Relaxed surfaces of Nd2Mn3CuGe4 (P-4m2)

Miller indices refer to the conventional cell with roughly a = 4.1 Å, c = 10.7 Å. A slab's termination, or an adsorbate's site, needn't be the most stable one. Unless it was free, the lattice is the bulk crystal's, which may come from another functional.

A (001) slab (4 Cu, 16 Ge, 12 Mn and 8 Nd atoms, net moment 0.4 μB), relaxed in r2SCAN with the first 21 atoms held:
40
Lattice="4.153 0 0 0 8.3241 0 0 0 37.0871" pbc="T T F"
Nd 2.077 0 6.825
Ge 0 2.017 7.711
Ge 0 6.307 7.711
Mn 0 4.162 9.099
Mn 2.077 2.094 9.242
Mn 2.077 6.23 9.242
Mn 0 0 9.297
Ge 2.077 0 10.726
Ge 2.077 4.162 10.726
Nd 0 2.081 12.023
Nd 0 6.243 12.023
Ge 2.077 0 13.306
Ge 2.077 4.162 13.306
Cu 0 0 14.662
Mn 2.077 2.081 14.678
Cu 0 4.162 14.662
Mn 2.077 6.243 14.678
Ge 0 2.081 16.014
Ge 0 6.243 16.014
Nd 2.077 0 17.294
Nd 2.077 4.162 17.294
Ge 0 2.081 18.574
Ge 0 6.243 18.574
Mn 0 0 20.008
Mn 2.077 2.087 20.042
Mn 0 4.162 20.013
Mn 2.077 6.238 20.042
Ge 2.077 0 21.485
Ge 2.077 4.162 21.491
Nd 0 2.096 22.836
Nd 0 6.228 22.836
Ge 2.077 0 24.019
Ge 2.077 4.162 24.11
Cu 0 0 25.4
Cu 0 4.162 25.356
Mn 2.077 1.989 25.498
Mn 2.077 6.335 25.498
Ge 0 2.102 26.859
Ge 0 6.222 26.859
Nd 2.077 4.162 27.718

A (001) slab with N added as an adsorbate (8 Cu, 32 Ge, 24 Mn, 1 N and 16 Nd atoms, net moment 0.2 μB), relaxed in r2SCAN with the first 42 atoms held:
81
Lattice="8.306 0 0 0 8.3241 0 0 0 37.0871" pbc="T T F"
Nd 2.077 0 6.825
Nd 6.23 0 6.825
Ge 0 2.017 7.711
Ge 4.153 2.017 7.711
Ge 0 6.307 7.711
Ge 4.153 6.307 7.711
Mn 0 4.162 9.099
Mn 4.153 4.162 9.099
Mn 2.077 2.094 9.242
Mn 6.23 2.094 9.242
Mn 2.077 6.23 9.242
Mn 6.23 6.23 9.242
Mn 0 0 9.297
Mn 4.153 0 9.297
Ge 2.077 0 10.726
Ge 6.23 0 10.726
Ge 2.077 4.162 10.726
Ge 6.23 4.162 10.726
Nd 0 2.081 12.023
Nd 4.153 2.081 12.023
Nd 0 6.243 12.023
Nd 4.153 6.243 12.023
Ge 2.077 0 13.306
Ge 6.23 0 13.306
Ge 2.077 4.162 13.306
Ge 6.23 4.162 13.306
Cu 0 0 14.662
Cu 4.153 0 14.662
Mn 2.077 2.081 14.678
Mn 6.23 2.081 14.678
Cu 0 4.162 14.662
Cu 4.153 4.162 14.662
Mn 2.077 6.243 14.678
Mn 6.23 6.243 14.678
Ge 0 2.081 16.014
Ge 4.153 2.081 16.014
Ge 0 6.243 16.014
Ge 4.153 6.243 16.014
Nd 2.077 0 17.294
Nd 6.23 0 17.294
Nd 2.077 4.162 17.294
Nd 6.23 4.162 17.294
Ge 0 2.082 18.572
Ge 4.153 2.08 18.57
Ge 0 6.244 18.571
Ge 4.153 6.244 18.572
Mn 0 0 20.012
Mn 4.153 0.003 20.009
Mn 2.077 2.08 20.043
Mn 6.229 2.08 20.043
Mn 0 4.164 20.016
Mn 4.153 4.16 20.012
Mn 2.077 6.238 20.031
Mn 6.229 6.238 20.031
Ge 2.08 4.161 21.49
Ge 6.226 4.161 21.49
Ge 2.081 8.32 21.495
Ge 6.225 8.32 21.495
Nd 0 2.082 22.847
Nd 0 6.236 22.78
Nd 4.153 6.23 22.826
Nd 4.153 2.078 22.855
Ge 2.077 0 24.052
Ge 6.229 0 24.052
Ge 2.083 4.165 24.094
Ge 6.223 4.165 24.094
Cu 0 4.16 25.308
Cu 0 0.081 25.408
Cu 4.153 4.152 25.378
Cu 4.153 8.318 25.446
Mn 2.1 2.028 25.54
Mn 6.206 2.028 25.54
Mn 2.125 6.294 25.471
Mn 6.181 6.294 25.471
Ge 0 2.113 26.844
Ge 0 6.298 26.804
Ge 4.153 2.124 26.9
Ge 4.153 6.197 26.896
Nd 1.926 4.27 27.913
Nd 6.38 4.27 27.913
N 0 5.344 28.423

A (001) slab with N added as an adsorbate (8 Cu, 32 Ge, 24 Mn, 1 N and 16 Nd atoms, net moment 0.5 μB), relaxed in r2SCAN with the first 42 atoms held:
81
Lattice="8.306 0 0 0 8.3241 0 0 0 37.0871" pbc="T T F"
Nd 2.077 4.162 6.847
Nd 6.23 4.162 6.847
Ge 0 2.113 7.718
Ge 4.153 2.113 7.718
Ge 0 6.211 7.718
Ge 4.153 6.211 7.718
Mn 2.077 2.015 9.082
Mn 6.23 2.015 9.082
Mn 2.077 6.31 9.082
Mn 6.23 6.31 9.082
Cu 0 0 9.151
Cu 4.153 0 9.151
Cu 0 4.162 9.241
Cu 4.153 4.162 9.241
Ge 2.077 0 10.498
Ge 6.23 0 10.498
Ge 2.077 4.162 10.498
Ge 6.23 4.162 10.498
Nd 0 2.081 11.781
Nd 4.153 2.081 11.781
Nd 0 6.243 11.781
Nd 4.153 6.243 11.781
Ge 2.077 0 13.078
Ge 6.23 0 13.078
Ge 2.077 4.162 13.078
Ge 6.23 4.162 13.078
Mn 2.077 2.081 14.534
Mn 6.23 2.081 14.534
Mn 2.077 6.243 14.534
Mn 6.23 6.243 14.534
Mn 0 0 14.575
Mn 4.153 0 14.575
Mn 0 4.162 14.575
Mn 4.153 4.162 14.575
Ge 0 2.081 16.007
Ge 4.153 2.081 16.007
Ge 0 6.243 16.007
Ge 4.153 6.243 16.007
Nd 2.077 0 17.294
Nd 6.23 0 17.294
Nd 2.077 4.162 17.294
Nd 6.23 4.162 17.294
Ge 0 2.083 18.568
Ge 4.153 2.083 18.573
Ge 0 6.239 18.566
Ge 4.153 6.241 18.566
Mn 2.075 2.097 19.903
Mn 6.231 2.097 19.903
Cu 0 4.163 19.937
Cu 4.153 4.165 19.934
Mn 2.075 6.222 19.912
Mn 6.231 6.222 19.912
Cu 0 8.32 19.918
Cu 4.153 8.321 19.917
Ge 2.077 4.16 21.315
Ge 6.229 4.16 21.315
Ge 2.074 8.32 21.252
Ge 6.232 8.32 21.252
Nd 0 2.091 22.607
Nd 4.153 2.093 22.565
Nd 0 6.225 22.64
Nd 4.153 6.227 22.623
Ge 2.068 0.001 23.786
Ge 6.238 0.001 23.786
Ge 2.075 4.155 23.894
Ge 6.231 4.155 23.894
Mn 4.153 0.032 25.231
Mn 2.055 2.056 25.329
Mn 6.251 2.056 25.329
Mn 0 8.321 25.311
Mn 4.153 4.237 25.448
Mn 2.063 6.266 25.369
Mn 6.243 6.266 25.369
Mn 0 4.16 25.509
Ge 4.153 2.184 26.82
Ge 4.153 6.328 26.823
Ge 0 2.024 26.864
Ge 0 6.3 26.87
Nd 2.227 0.115 27.925
Nd 6.079 0.115 27.925
N 4.153 1.182 28.417

A (001) slab with O added as an adsorbate (8 Cu, 32 Ge, 24 Mn, 16 Nd and 1 O atoms, net moment 0.1 μB), relaxed in r2SCAN with the first 42 atoms held:
81
Lattice="8.306 0 0 0 8.3241 0 0 0 37.0871" pbc="T T F"
Nd 2.077 0 6.825
Nd 6.23 0 6.825
Ge 0 2.017 7.711
Ge 4.153 2.017 7.711
Ge 0 6.307 7.711
Ge 4.153 6.307 7.711
Mn 0 4.162 9.099
Mn 4.153 4.162 9.099
Mn 2.077 2.094 9.242
Mn 6.23 2.094 9.242
Mn 2.077 6.23 9.242
Mn 6.23 6.23 9.242
Mn 0 0 9.297
Mn 4.153 0 9.297
Ge 2.077 0 10.726
Ge 6.23 0 10.726
Ge 2.077 4.162 10.726
Ge 6.23 4.162 10.726
Nd 0 2.081 12.023
Nd 4.153 2.081 12.023
Nd 0 6.243 12.023
Nd 4.153 6.243 12.023
Ge 2.077 0 13.306
Ge 6.23 0 13.306
Ge 2.077 4.162 13.306
Ge 6.23 4.162 13.306
Cu 0 0 14.662
Cu 4.153 0 14.662
Mn 2.077 2.081 14.678
Mn 6.23 2.081 14.678
Cu 0 4.162 14.662
Cu 4.153 4.162 14.662
Mn 2.077 6.243 14.678
Mn 6.23 6.243 14.678
Ge 0 2.081 16.014
Ge 4.153 2.081 16.014
Ge 0 6.243 16.014
Ge 4.153 6.243 16.014
Nd 2.077 0 17.294
Nd 6.23 0 17.294
Nd 2.077 4.162 17.294
Nd 6.23 4.162 17.294
Ge 0 2.08 18.573
Ge 4.153 2.081 18.571
Ge 0 6.242 18.574
Ge 4.153 6.244 18.572
Mn 4.153 -0.001 20.008
Mn 2.078 2.084 20.033
Mn 6.228 2.084 20.033
Mn 0 4.161 20.014
Mn 4.153 4.163 20.011
Mn 2.077 6.242 20.046
Mn 6.229 6.242 20.046
Mn 0 8.323 20.014
Ge 2.081 0.003 21.497
Ge 6.225 0.003 21.497
Ge 2.08 4.16 21.492
Ge 6.226 4.16 21.492
Nd 0 2.083 22.796
Nd 4.153 2.091 22.828
Nd 4.153 6.24 22.837
Nd 0 6.231 22.856
Ge 2.083 0.009 24.047
Ge 6.223 0.009 24.047
Ge 2.087 4.163 24.092
Ge 6.219 4.163 24.092
Cu 0 4.129 25.303
Cu 4.153 4.166 25.379
Cu 0 8.224 25.371
Mn 2.13 2.031 25.481
Mn 6.176 2.031 25.481
Mn 2.129 6.31 25.528
Mn 6.177 6.31 25.528
Cu 4.153 8.307 25.458
Ge 0 2.043 26.728
Ge 0 6.197 26.8
Ge 4.153 2.124 26.902
Ge 4.153 6.177 26.937
Nd 1.932 4.068 27.846
Nd 6.374 4.068 27.846
O 0 2.998 28.451

A (001) slab with O added as an adsorbate (8 Cu, 32 Ge, 24 Mn, 16 Nd and 1 O atoms, net moment 0.8 μB), relaxed in r2SCAN with the first 42 atoms held:
81
Lattice="8.306 0 0 0 8.3241 0 0 0 37.0871" pbc="T T F"
Nd 2.077 4.162 6.847
Nd 6.23 4.162 6.847
Ge 0 2.113 7.718
Ge 4.153 2.113 7.718
Ge 0 6.211 7.718
Ge 4.153 6.211 7.718
Mn 2.077 2.015 9.082
Mn 6.23 2.015 9.082
Mn 2.077 6.31 9.082
Mn 6.23 6.31 9.082
Cu 0 0 9.151
Cu 4.153 0 9.151
Cu 0 4.162 9.241
Cu 4.153 4.162 9.241
Ge 2.077 0 10.498
Ge 6.23 0 10.498
Ge 2.077 4.162 10.498
Ge 6.23 4.162 10.498
Nd 0 2.081 11.781
Nd 4.153 2.081 11.781
Nd 0 6.243 11.781
Nd 4.153 6.243 11.781
Ge 2.077 0 13.078
Ge 6.23 0 13.078
Ge 2.077 4.162 13.078
Ge 6.23 4.162 13.078
Mn 2.077 2.081 14.534
Mn 6.23 2.081 14.534
Mn 2.077 6.243 14.534
Mn 6.23 6.243 14.534
Mn 0 0 14.575
Mn 4.153 0 14.575
Mn 0 4.162 14.575
Mn 4.153 4.162 14.575
Ge 0 2.081 16.007
Ge 4.153 2.081 16.007
Ge 0 6.243 16.007
Ge 4.153 6.243 16.007
Nd 2.077 0 17.294
Nd 6.23 0 17.294
Nd 2.077 4.162 17.294
Nd 6.23 4.162 17.294
Ge 0 2.083 18.569
Ge 4.153 2.084 18.576
Ge 0 6.241 18.567
Ge 4.153 6.241 18.57
Mn 2.074 2.1 19.905
Mn 6.232 2.1 19.905
Cu 0 4.163 19.931
Cu 4.153 4.166 19.936
Mn 2.074 6.223 19.914
Mn 6.232 6.223 19.914
Cu 0 8.321 19.916
Cu 4.153 8.321 19.918
Ge 2.073 0 21.251
Ge 6.233 0 21.251
Ge 2.073 4.161 21.317
Ge 6.233 4.161 21.317
Nd 0 2.093 22.599
Nd 4.153 2.095 22.568
Nd 0 6.228 22.622
Nd 4.153 6.226 22.605
Ge 2.063 8.323 23.79
Ge 6.243 8.323 23.79
Ge 2.071 4.157 23.904
Ge 6.235 4.157 23.904
Mn 4.153 8.294 25.186
Mn 2.022 2.057 25.324
Mn 6.284 2.057 25.324
Mn 0 8.315 25.309
Mn 2.05 6.265 25.367
Mn 6.256 6.265 25.367
Mn 0 4.173 25.545
Mn 4.153 4.231 25.458
Ge 4.153 2.056 26.693
Ge 4.153 6.33 26.824
Ge 0 2.006 26.89
Ge 0 6.325 26.912
Nd 2.212 0.094 27.861
Nd 6.094 0.094 27.861
O 4.153 1.186 28.437

A (001) slab (8 Cu, 32 Ge, 24 Mn and 16 Nd atoms, net moment 0.7 μB), relaxed in r2SCAN with the first 42 atoms held:
80
Lattice="8.306 0 0 0 8.3241 0 0 0 37.0871" pbc="T T F"
Nd 2.077 0 6.825
Nd 6.23 0 6.825
Ge 0 2.017 7.711
Ge 4.153 2.017 7.711
Ge 0 6.307 7.711
Ge 4.153 6.307 7.711
Mn 0 4.162 9.099
Mn 4.153 4.162 9.099
Mn 2.077 2.094 9.242
Mn 6.23 2.094 9.242
Mn 2.077 6.23 9.242
Mn 6.23 6.23 9.242
Mn 0 0 9.297
Mn 4.153 0 9.297
Ge 2.077 0 10.726
Ge 6.23 0 10.726
Ge 2.077 4.162 10.726
Ge 6.23 4.162 10.726
Nd 0 2.081 12.023
Nd 4.153 2.081 12.023
Nd 0 6.243 12.023
Nd 4.153 6.243 12.023
Ge 2.077 0 13.306
Ge 6.23 0 13.306
Ge 2.077 4.162 13.306
Ge 6.23 4.162 13.306
Cu 0 0 14.662
Cu 4.153 0 14.662
Mn 2.077 2.081 14.678
Mn 6.23 2.081 14.678
Cu 0 4.162 14.662
Cu 4.153 4.162 14.662
Mn 2.077 6.243 14.678
Mn 6.23 6.243 14.678
Ge 0 2.081 16.014
Ge 4.153 2.081 16.014
Ge 0 6.243 16.014
Ge 4.153 6.243 16.014
Nd 2.077 0 17.294
Nd 6.23 0 17.294
Nd 2.077 4.162 17.294
Nd 6.23 4.162 17.294
Ge 0 2.084 18.574
Ge 4.153 2.084 18.571
Ge 0 6.243 18.573
Ge 4.153 6.242 18.571
Mn 0 0.001 20.009
Mn 4.153 0.001 20.002
Mn 2.077 2.087 20.038
Mn 6.229 2.087 20.038
Mn 0 4.165 20.018
Mn 4.153 4.164 20.012
Mn 2.077 6.238 20.039
Mn 6.229 6.238 20.039
Ge 2.08 0.001 21.481
Ge 6.226 0.001 21.481
Ge 2.079 4.162 21.491
Ge 6.227 4.162 21.491
Nd 0 2.097 22.833
Nd 4.153 2.096 22.827
Nd 0 6.231 22.832
Nd 4.153 6.231 22.828
Ge 2.073 0.008 24.015
Ge 6.233 0.008 24.015
Ge 2.076 4.162 24.107
Ge 6.23 4.162 24.107
Cu 0 0.013 25.401
Cu 4.153 0.009 25.391
Cu 0 4.175 25.357
Cu 4.153 4.166 25.355
Mn 2.08 1.994 25.496
Mn 6.226 1.994 25.496
Mn 2.078 6.342 25.488
Mn 6.228 6.342 25.488
Ge 0 6.239 26.85
Ge 4.153 6.231 26.847
Ge 0 2.107 26.855
Ge 4.153 2.107 26.859
Nd 2.076 4.171 27.712
Nd 6.23 4.171 27.712
